Relaxed structures: amorphous Si89Ba11 oxide

A learned potential made each cell by melting and quenching, and DFT then relaxed it at 0 K.

A cell of the glass, with its volume free (Ba4O66Si31), relaxed in r2SCAN+rVV10:
101
Lattice="11.3972 0 0 0 11.3972 0 0 0 11.3972" pbc="T T T"
Ba 9.576 6.21 0.043
O 0.783 8.175 0.134
O 6.716 2.024 0.303
O 5.094 6.956 0.335
O 5.75 4.497 0.573
Si 0.257 2.498 1.135
O 4.164 2.546 1.244
Si 5.725 2.985 1.186
O 0.383 0.887 1.354
Si 5.45 5.864 1.453
O 1.792 10.079 1.541
Si 1.435 8.523 1.56
O 1.622 3.157 1.728
O 2.765 7.644 1.693
O 10.267 2.949 1.848
Ba 7.66 9.9 1.845
O 11.11 5.722 1.934
Si 2.945 2.455 2.336
Si 1.356 11.395 2.328
O 4.191 5.672 2.449
O 6.72 6.251 2.397
O 5.322 9.69 2.529
O 2.676 0.887 2.595
O 6.194 3.192 2.703
O 0.445 8.113 2.797
Si 3.211 6.839 3.024
Si 0.344 6.473 3.153
Si 9.801 2.732 3.397
O 9.408 10.766 3.41
O 8.327 2.079 3.471
O 1.891 6.158 3.673
O 0.67 10.927 3.725
O 3.213 3.151 3.771
Si 6.835 2.374 3.941
Si 5.113 9.033 3.938
Si 6.8 6.578 4.016
O 3.883 7.915 4.048
O 6.035 0.974 4.071
O 10.771 1.671 4.107
Si 10.569 0.033 4.223
O 9.78 4.12 4.157
O 6.473 8.132 4.274
O 8.301 6.256 4.432
O 10.901 6.413 4.561
O 5.716 5.647 4.795
Si 9.622 5.498 4.964
O 4.967 10.165 5.137
Si 5.103 0.363 5.275
O 3.672 1.108 5.312
Si 3.197 2.651 5.312
O 6.724 3.307 5.27
Si 5.662 4.414 5.827
Ba 0.653 8.592 5.88
O 10.557 11.154 5.855
O 1.808 2.697 6.128
O 4.224 3.687 6.059
O 9.463 5.163 6.505
O 5.812 0.978 6.606
O 9.7 8.531 6.659
O 8.398 0.8 7.045
Si 10.016 0.572 7.144
O 10.941 1.915 7.26
O 5.92 5.027 7.309
O 2.222 9.788 7.251
Si 1.14 2.125 7.498
O 7.4 7.334 7.478
Si 6.921 0.648 7.703
O 0.073 5.807 7.707
Si 8.832 8.094 7.875
O 1.91 0.868 8.11
Si 9.811 5.4 8.1
Si 6.983 5.936 8.18
O 2.658 6.402 8.244
O 6.44 10.602 8.27
O 8.174 4.952 8.547
Si 2.387 10.73 8.478
O 1.363 3.287 8.641
O 10.244 11.22 8.558
Si 1.157 6.447 8.725
O 9.543 6.919 8.816
O 6.857 1.62 9.047
O 0.605 7.957 9.049
O 8.495 9.291 8.959
O 3.922 10.886 9.036
Ba 3.925 4.683 9.224
O 10.278 4.265 9.259
Si 5.345 10.299 9.449
O 6.12 6.296 9.525
Si 0.377 3.959 9.748
Si 9.368 10.434 9.666
O 1.535 10.281 9.834
O 5.36 8.757 9.862
O 1.065 5.411 10.098
Si 0.542 9.081 10.205
Si 7.007 0.925 10.519
O 8.448 0.097 10.576
Si 6.137 7.553 10.617
O 10.458 9.69 10.601
O 5.888 11.172 10.745
O 0.218 2.948 10.99
O 7.535 7.857 11.31

A cell of the glass, with its volume free (Ba4O66Si31), relaxed in r2SCAN+rVV10:
101
Lattice="11.4128 0 0 0 11.4128 0 0 0 11.4128" pbc="T T T"
O 9.987 0.164 0.001
O 8.806 2.479 0.046
O 3.345 8.195 0.26
O 2.886 5.625 0.431
O 7.677 10.195 0.367
O 10.14 9.057 0.47
Si 9.204 10.364 0.816
O 10.589 5.439 0.865
Si 3.164 6.976 1.326
O 6.738 2.577 1.57
Si 8.373 2.705 1.606
Ba 2.013 3.228 1.71
O 4.893 10.88 1.753
O 8.671 4.188 2.095
Si 9.556 5.554 2.137
O 4.532 6.778 2.193
O 8.653 6.829 2.284
O 1.902 7.311 2.276
O 4.418 2.089 2.434
Ba 6.95 8.707 2.387
O 9.151 10.543 2.428
O 2.458 0.499 2.522
O 8.995 1.592 2.537
O 11.316 0.164 2.724
Si 4.095 0.469 2.672
Si 5.81 2.835 2.918
O 5.618 4.476 3.102
O 3.025 4.902 3.335
O 10.654 5.235 3.347
Si 9.796 0.438 3.405
Si 4.438 5.578 3.378
O 1.562 9.608 3.41
Si 1.29 11.182 3.404
Si 1.583 8.039 3.694
O 4.434 0.208 4.218
O 6.466 2.294 4.234
O 0.189 7.513 4.301
O 10.469 1.647 4.506
Si 10.88 6.115 4.662
O 4.964 6.454 4.718
O 2.733 7.759 4.794
O 5.017 9.144 4.798
O 9.154 11.057 4.759
O 1.305 0.322 4.932
O 9.352 6.421 5.221
Si 4.24 7.798 5.333
Si 5.135 10.715 5.303
O 1.18 2.902 5.44
Si 0.319 1.507 5.473
Ba 6.947 4.23 5.641
O 6.707 10.892 5.593
O 0.275 5.351 5.834
Si 8.239 11.196 6.044
Si 1.163 4.153 6.478
O 4.299 11.158 6.631
O 8.281 1.252 6.798
O 2.633 4.69 6.846
Si 8.987 6.619 6.765
O 4.262 7.978 6.934
O 11.352 1.179 7.034
O 7.385 6.936 7.048
O 8.65 10.143 7.219
O 5.251 4.518 7.35
O 9.152 5.14 7.441
O 9.865 7.808 7.383
O 0.471 3.576 7.856
Si 3.817 4.184 7.886
Si 4.943 11.407 8.082
O 6.085 1.152 8.187
Si 7.639 1.606 8.235
O 3.558 2.599 8.198
Si 9.184 9.029 8.243
Si 0.264 2.038 8.374
Si 4.66 8.601 8.37
O 5.608 9.939 8.394
O 7.855 3.193 8.529
Si 7.035 7.083 8.682
Si 8.56 4.616 8.875
O 5.519 7.426 9.08
O 7.987 8.33 9.111
O 1.495 1.421 9.196
O 3.362 9.085 9.187
O 3.912 0.34 9.271
O 10.303 9.536 9.276
O 10.463 1.994 9.442
O 3.445 4.819 9.364
O 7.45 5.687 9.382
O 8.21 0.812 9.532
Si 3.054 1.754 9.507
O 2.085 6.971 9.708
O 9.758 4.643 9.923
O 10.802 7.093 10.239
Si 2.358 5.499 10.284
Si 2.454 8.413 10.322
O 0.887 4.813 10.445
Si 9.443 1.343 10.489
Si 10.928 8.698 10.535
O 1.073 9.165 10.64
Si 10.847 5.54 10.707
O 3.329 2.258 10.982
Ba 5.885 0.625 11.249
